Relaxed surfaces of BaAl3Si (P4/mmm)

Miller indices refer to the conventional cell with roughly a = 4.4 Å, c = 11.6 Å. A slab's termination, or an adsorbate's site, needn't be the most stable one. Unless it was free, the lattice is the bulk crystal's, which may come from another functional.

A (001) slab with Ba beyond the crystal's formula (6 Al, 3 Ba and 2 Si atoms), relaxed in r2SCAN:
11
Lattice="4.3931 0 0 0 4.3931 0 0 0 27.7801" pbc="T T F"
Ba 2.197 2.197 8.325
Si 0 0 9.563
Al 2.197 0 11.016
Al 0 2.197 11.016
Al 2.197 2.197 12.49
Ba 0 0 13.89
Al 2.197 2.197 15.29
Al 2.197 0 16.764
Al 0 2.197 16.764
Si 0 0 18.217
Ba 2.197 2.197 19.455

A (001) slab (12 Al, 4 Ba and 4 Si atoms), relaxed in r2SCAN:
20
Lattice="6.2128 0 0 0 6.2128 0 0 0 27.7801" pbc="T T F"
Ba 3.106 0 8.305
Si 0 0 9.561
Si 3.106 3.106 9.561
Al 1.501 1.606 10.992
Al 4.712 1.606 10.992
Al 1.501 4.607 10.992
Al 4.712 4.607 10.992
Al 3.106 0 12.459
Al 0 3.106 12.604
Ba 0 0 13.89
Ba 3.106 3.106 13.89
Al 3.106 0 15.176
Al 0 3.106 15.321
Al 1.606 1.501 16.788
Al 4.607 1.501 16.788
Al 1.606 4.712 16.788
Al 4.607 4.712 16.788
Si 0 0 18.219
Si 3.106 3.106 18.219
Ba 0 3.106 19.475

A (001) slab (12 Al, 4 Ba and 4 Si atoms), relaxed in r2SCAN:
20
Lattice="4.3931 0 0 0 8.7862 0 0 0 27.7801" pbc="T T F"
Ba 2.197 2.197 8.28
Si 0 0.049 9.556
Si 0 4.344 9.556
Al 0 6.59 10.897
Al 2.197 4.398 10.987
Al 2.197 8.782 10.987
Al 0 2.197 11.073
Al 2.197 6.59 12.488
Al 2.197 2.197 12.58
Ba 0 0 13.89
Ba 0 4.393 13.89
Al 2.197 6.59 15.2
Al 2.197 2.197 15.292
Al 0 6.59 16.707
Al 2.197 0.004 16.793
Al 2.197 4.389 16.793
Al 0 2.197 16.883
Si 0 4.442 18.224
Si 0 8.737 18.224
Ba 2.197 6.59 19.5
